Relaxed structures from a DFT study of Ti on Hf's site next to interstitial N in HfO2 (P21/c)

They can include metastable forms, forms that only their symmetry keeps from distorting, and reference structures, such as a clean host or a free molecule. Many lattices were held, and may come from another functional. Learned potentials proposed many of the starting structures, and made any amorphous part.

A supercell with the defect (31 Hf, 1 N, 64 O and 1 Ti atoms, charge +1), relaxed in r2SCAN:
97
Lattice="1.7293 0 -10.4475 9.3624 0 5.2101 -5.1136 -10.3633 0.0068" pbc="T T T"
O -1.337 -8.605 -9.619
Hf 0.413 -2.358 -9.336
Hf -2.488 -10.142 -8.896
O 4.349 -0.856 -8.659
O -0.765 -6.004 -8.646
O 1.016 -8.999 -7.947
O 1.056 -3.846 -7.933
O 1.545 -6.511 -7.733
O 1.544 -1.328 -7.706
O -1.758 -9.51 -7.004
O 3.369 -4.315 -7.036
Hf -0.032 -5.394 -6.742
Hf 5.087 -5.379 -6.746
Hf 5.081 -0.22 -6.736
Hf 7.381 -2.782 -6.366
Hf 2.208 -7.982 -6.318
Hf 2.188 -2.812 -6.309
O -1.191 -6.926 -6.05
O 3.924 -6.898 -6.03
O 3.903 -1.727 -6.045
O 9.001 -1.598 -5.948
O 5.76 -3.904 -5.365
O 0.63 -9.093 -5.337
O 5.734 -9.108 -5.332
O 0.592 -3.905 -5.302
O 1.124 -6.426 -5.13
O 6.233 -6.425 -5.12
O 1.118 -1.294 -5.065
O 6.225 -1.247 -5.13
O 2.959 -8.659 -4.439
O -2.195 -8.618 -4.384
O 2.951 -3.481 -4.435
O 8.058 -3.437 -4.427
Hf -0.453 -7.558 -4.154
Ti -0.289 -2.454 -4.156
Hf 4.667 -2.38 -4.169
Hf 4.67 -7.55 -4.129
Hf -3.369 -10.155 -3.692
Hf 1.769 -10.145 -3.709
Hf 1.783 -4.98 -3.702
Hf 6.871 -4.938 -3.716
O -1.603 -5.971 -3.486
O 3.496 -6.065 -3.404
O 3.477 -0.869 -3.435
O 8.575 -0.895 -3.371
O 0.252 -3.855 -2.762
O 0.185 -9.039 -2.73
O 5.297 -9.026 -2.718
O 5.305 -3.836 -2.739
O 0.674 -6.535 -2.52
O 5.81 -6.509 -2.5
O 0.595 -1.341 -2.526
O 5.797 -1.334 -2.518
O -2.656 -9.531 -1.781
O 2.493 -9.512 -1.802
O 2.519 -4.326 -1.794
O 7.596 -4.306 -1.747
Hf 4.201 -0.217 -1.552
Hf -0.876 -5.395 -1.537
Hf 4.241 -5.401 -1.524
Hf 9.324 -0.241 -1.506
Hf 1.317 -7.998 -1.105
Hf 6.434 -7.997 -1.092
Hf 1.318 -2.812 -1.11
Hf 6.443 -2.74 -1.133
O -2.042 -6.936 -0.844
O 3.041 -6.919 -0.815
O 3.051 -1.748 -0.835
O 8.217 -1.781 -0.745
O -0.284 -9.091 -0.116
O 4.87 -9.134 -0.104
O -0.255 -3.913 -0.134
O 4.987 -3.933 -0.103
O 5.339 -6.465 0.112
O 0.249 -6.432 0.101
O 0.265 -1.248 0.115
O 5.338 -1.239 0.081
O 2.067 -8.71 0.781
O 2.069 -3.464 0.793
O 7.178 -3.243 0.964
Hf 3.757 -7.581 1.07
Hf -1.343 -7.518 1.084
Hf 3.775 -2.374 1.072
Hf 0.755 -10.09 1.496
Hf 0.892 -4.967 1.521
Hf 5.955 -5.053 1.557
O 7.582 -1.026 1.697
O 2.614 -6.059 1.8
N 7.393 -2.378 2.137
O 4.405 -9.042 2.496
O 4.447 -3.836 2.473
O 4.93 -6.523 2.7
O 4.903 -1.299 2.706
O 1.65 -9.49 3.345
O 6.698 -4.436 3.467
Hf 8.498 -0.172 3.737
Hf 5.581 -7.984 4.138

A supercell with the defect (31 Hf, 1 N, 64 O and 1 Ti atoms, charge +1), relaxed in HSE06:
97
Lattice="1.7293 0 -10.4475 9.3624 0 5.2101 -5.1136 -10.3633 0.0068" pbc="T T T"
O -1.327 -8.621 -9.635
Hf 0.409 -2.356 -9.336
Hf -2.482 -10.142 -8.894
O -0.773 -6.018 -8.632
O 4.34 -0.874 -8.641
O 1.029 -9.001 -7.957
O 1.068 -3.846 -7.941
O 1.535 -6.509 -7.725
O 1.533 -1.325 -7.698
O 3.379 -4.299 -7.051
O -1.745 -9.495 -7.02
Hf -0.034 -5.394 -6.742
Hf 5.081 -5.378 -6.744
Hf 5.08 -0.223 -6.737
Hf 7.391 -2.786 -6.368
Hf 2.214 -7.984 -6.319
Hf 2.191 -2.811 -6.308
O -1.2 -6.911 -6.034
O 3.914 -6.883 -6.013
O 3.894 -1.711 -6.028
O 8.996 -1.59 -5.941
O 5.772 -3.902 -5.371
O 0.642 -9.09 -5.346
O 5.745 -9.108 -5.339
O 0.598 -3.901 -5.308
O 1.115 -6.427 -5.123
O 6.222 -6.427 -5.111
O 1.109 -1.298 -5.054
O 6.213 -1.246 -5.124
O 2.97 -8.674 -4.457
O 2.961 -3.498 -4.454
O -2.184 -8.634 -4.402
O 8.068 -3.448 -4.442
Hf -0.455 -7.557 -4.156
Ti -0.293 -2.455 -4.155
Hf 4.664 -2.379 -4.17
Hf 4.666 -7.549 -4.128
Hf -3.366 -10.155 -3.693
Hf 1.775 -10.143 -3.71
Hf 1.788 -4.979 -3.702
Hf 6.876 -4.936 -3.716
O -1.613 -5.985 -3.471
O 3.486 -6.081 -3.387
O 3.468 -0.884 -3.418
O 8.567 -0.907 -3.358
O 0.263 -3.853 -2.772
O 0.196 -9.041 -2.738
O 5.311 -9.025 -2.725
O 5.317 -3.836 -2.746
O 0.663 -6.533 -2.512
O 5.8 -6.507 -2.492
O 0.583 -1.338 -2.518
O 5.79 -1.334 -2.511
O -2.644 -9.514 -1.798
O 2.504 -9.497 -1.819
O 2.531 -4.309 -1.812
O 7.604 -4.292 -1.761
Hf 4.197 -0.218 -1.554
Hf -0.881 -5.397 -1.536
Hf 4.239 -5.402 -1.523
Hf 9.319 -0.244 -1.505
Hf 1.322 -7.999 -1.107
Hf 6.44 -7.999 -1.092
Hf 1.321 -2.813 -1.111
Hf 6.447 -2.737 -1.135
O -2.049 -6.925 -0.827
O 3.03 -6.904 -0.798
O 3.039 -1.731 -0.818
O 8.213 -1.775 -0.737
O -0.271 -9.09 -0.123
O 4.881 -9.135 -0.111
O -0.244 -3.912 -0.142
O 5.007 -3.936 -0.109
O 5.327 -6.469 0.121
O 0.238 -6.433 0.109
O 0.254 -1.248 0.125
O 5.326 -1.24 0.084
O 2.075 -8.722 0.764
O 2.081 -3.481 0.774
O 7.182 -3.226 0.979
Hf 3.751 -7.582 1.07
Hf -1.346 -7.518 1.085
Hf 3.771 -2.373 1.072
Hf 0.761 -10.09 1.493
Hf 0.897 -4.966 1.521
Hf 5.952 -5.059 1.564
O 7.574 -1.046 1.696
O 2.604 -6.075 1.818
N 7.405 -2.38 2.12
O 4.415 -9.043 2.491
O 4.454 -3.838 2.466
O 4.921 -6.519 2.707
O 4.9 -1.299 2.71
O 1.66 -9.481 3.328
O 6.699 -4.436 3.459
Hf 8.497 -0.172 3.74
Hf 5.587 -7.985 4.139

A supercell with the defect (31 Hf, 1 N, 64 O and 1 Ti atoms, charge +1), relaxed in PBEsol:
97
Lattice="1.7293 0 -10.4475 9.3624 0 5.2101 -5.1136 -10.3633 0.0068" pbc="T T T"
O -1.334 -8.605 -9.621
Hf 0.417 -2.353 -9.335
Hf -2.489 -10.136 -8.896
O 4.348 -0.856 -8.657
O -0.767 -6.004 -8.644
O 1.016 -8.996 -7.946
O 1.058 -3.844 -7.931
O 1.545 -6.51 -7.734
O 1.544 -1.327 -7.707
O -1.754 -9.508 -7.006
O 3.371 -4.314 -7.036
Hf -0.029 -5.398 -6.741
Hf 5.09 -5.382 -6.745
Hf 5.084 -0.225 -6.736
Hf 7.388 -2.786 -6.374
Hf 2.209 -7.987 -6.32
Hf 2.185 -2.816 -6.308
O -1.195 -6.924 -6.048
O 3.923 -6.897 -6.028
O 3.9 -1.725 -6.044
O 9.002 -1.596 -5.948
O 5.764 -3.902 -5.366
O 0.633 -9.093 -5.337
O 5.736 -9.108 -5.328
O 0.591 -3.905 -5.298
O 1.124 -6.425 -5.133
O 6.233 -6.423 -5.122
O 1.115 -1.294 -5.065
O 6.226 -1.245 -5.134
O 2.963 -8.659 -4.441
O -2.192 -8.62 -4.387
O 2.954 -3.481 -4.437
O 8.064 -3.437 -4.434
Hf -0.45 -7.555 -4.155
Ti -0.291 -2.451 -4.153
Hf 4.671 -2.375 -4.17
Hf 4.674 -7.544 -4.128
Hf -3.37 -10.152 -3.694
Hf 1.769 -10.14 -3.711
Hf 1.78 -4.975 -3.704
Hf 6.87 -4.931 -3.718
O -1.604 -5.973 -3.484
O 3.493 -6.064 -3.403
O 3.475 -0.869 -3.435
O 8.572 -0.898 -3.368
O 0.248 -3.856 -2.759
O 0.186 -9.04 -2.73
O 5.298 -9.025 -2.715
O 5.305 -3.835 -2.738
O 0.674 -6.537 -2.522
O 5.81 -6.509 -2.502
O 0.592 -1.344 -2.529
O 5.797 -1.337 -2.522
O -2.653 -9.532 -1.783
O 2.495 -9.514 -1.803
O 2.519 -4.326 -1.796
O 7.599 -4.302 -1.752
Hf 4.203 -0.222 -1.553
Hf -0.872 -5.4 -1.537
Hf 4.242 -5.406 -1.524
Hf 9.326 -0.248 -1.503
Hf 1.315 -8.004 -1.106
Hf 6.432 -8.001 -1.093
Hf 1.315 -2.817 -1.111
Hf 6.439 -2.744 -1.133
O -2.044 -6.936 -0.841
O 3.038 -6.919 -0.814
O 3.049 -1.749 -0.835
O 8.214 -1.784 -0.736
O -0.285 -9.09 -0.117
O 4.87 -9.136 -0.102
O -0.253 -3.915 -0.13
O 4.991 -3.935 -0.103
O 5.337 -6.466 0.11
O 0.249 -6.432 0.099
O 0.266 -1.246 0.115
O 5.337 -1.237 0.077
O 2.069 -8.712 0.78
O 2.071 -3.463 0.791
O 7.174 -3.239 0.974
Hf 3.757 -7.576 1.07
Hf -1.341 -7.513 1.084
Hf 3.776 -2.369 1.072
Hf 0.751 -10.086 1.495
Hf 0.89 -4.962 1.52
Hf 5.953 -5.052 1.558
O 7.573 -1.036 1.706
O 2.612 -6.058 1.801
N 7.384 -2.379 2.145
O 4.406 -9.041 2.498
O 4.449 -3.835 2.472
O 4.929 -6.524 2.698
O 4.904 -1.299 2.701
O 1.653 -9.491 3.342
O 6.7 -4.443 3.465
Hf 8.504 -0.175 3.737
Hf 5.581 -7.988 4.137

A supercell with the defect (31 Hf, 1 N, 64 O and 1 Ti atoms, charge +1), relaxed in RPBE:
97
Lattice="1.7293 0 -10.4475 9.3624 0 5.2101 -5.1136 -10.3633 0.0068" pbc="T T T"
O -1.359 -8.57 -9.588
Hf 0.418 -2.357 -9.332
Hf -2.491 -10.141 -8.897
O -0.745 -5.974 -8.676
O 4.372 -0.817 -8.696
O 1 -8.994 -7.937
O 1.042 -3.844 -7.922
O 1.56 -6.515 -7.743
O 1.56 -1.331 -7.715
O -1.782 -9.543 -6.971
O 3.347 -4.35 -7.001
Hf -0.03 -5.395 -6.742
Hf 5.092 -5.38 -6.749
Hf 5.082 -0.219 -6.736
Hf 7.375 -2.78 -6.361
Hf 2.206 -7.983 -6.318
Hf 2.185 -2.813 -6.308
O -1.172 -6.958 -6.081
O 3.947 -6.93 -6.063
O 3.925 -1.761 -6.08
O 9.007 -1.607 -5.952
O 5.746 -3.906 -5.356
O 0.615 -9.097 -5.327
O 5.721 -9.112 -5.321
O 0.581 -3.912 -5.294
O 1.139 -6.423 -5.139
O 6.248 -6.421 -5.132
O 1.129 -1.289 -5.075
O 6.239 -1.244 -5.139
O 2.94 -8.629 -4.408
O 2.928 -3.445 -4.399
O 8.039 -3.41 -4.396
O -2.219 -8.581 -4.347
Hf -0.452 -7.557 -4.153
Ti -0.283 -2.455 -4.158
Hf 4.669 -2.378 -4.169
Hf 4.675 -7.55 -4.13
Hf -3.372 -10.154 -3.691
Hf 1.765 -10.143 -3.707
Hf 1.779 -4.981 -3.701
Hf 6.866 -4.939 -3.715
O -1.581 -5.935 -3.518
O 3.498 -0.832 -3.47
O 3.52 -6.029 -3.437
O 8.59 -0.869 -3.391
O 0.24 -3.853 -2.752
O 0.169 -9.035 -2.72
O 5.279 -9.023 -2.707
O 5.29 -3.832 -2.729
O 0.688 -6.538 -2.53
O 5.826 -6.514 -2.51
O 0.61 -1.346 -2.537
O 5.809 -1.337 -2.53
O 2.47 -9.544 -1.769
O 2.494 -4.363 -1.757
O -2.682 -9.57 -1.744
O 7.576 -4.337 -1.721
Hf 4.204 -0.217 -1.552
Hf -0.871 -5.391 -1.54
Hf 4.244 -5.399 -1.524
Hf 9.327 -0.241 -1.505
Hf 1.313 -7.999 -1.105
Hf 6.43 -7.996 -1.092
Hf 1.315 -2.811 -1.109
Hf 6.441 -2.742 -1.136
O -2.022 -6.966 -0.879
O 3.077 -1.787 -0.872
O 3.063 -6.951 -0.849
O 8.233 -1.807 -0.768
O -0.302 -9.093 -0.109
O 4.856 -9.136 -0.094
O -0.272 -3.914 -0.124
O 4.972 -3.931 -0.094
O 5.353 -6.457 0.101
O 0.264 -6.428 0.09
O 0.282 -1.246 0.105
O 5.354 -1.235 0.072
O 2.052 -8.688 0.809
O 2.045 -3.427 0.828
O 7.179 -3.245 0.966
Hf 3.761 -7.579 1.068
Hf -1.341 -7.516 1.082
Hf 3.778 -2.375 1.07
Hf 0.748 -10.09 1.5
Hf 0.887 -4.966 1.521
Hf 5.958 -5.049 1.554
O 7.597 -1.015 1.678
O 2.634 -6.026 1.765
N 7.391 -2.372 2.14
O 4.389 -9.039 2.503
O 4.436 -3.834 2.481
O 4.943 -6.531 2.689
O 4.909 -1.304 2.7
O 1.634 -9.514 3.369
O 6.684 -4.454 3.494
Hf 8.503 -0.176 3.736
Hf 5.578 -7.984 4.137
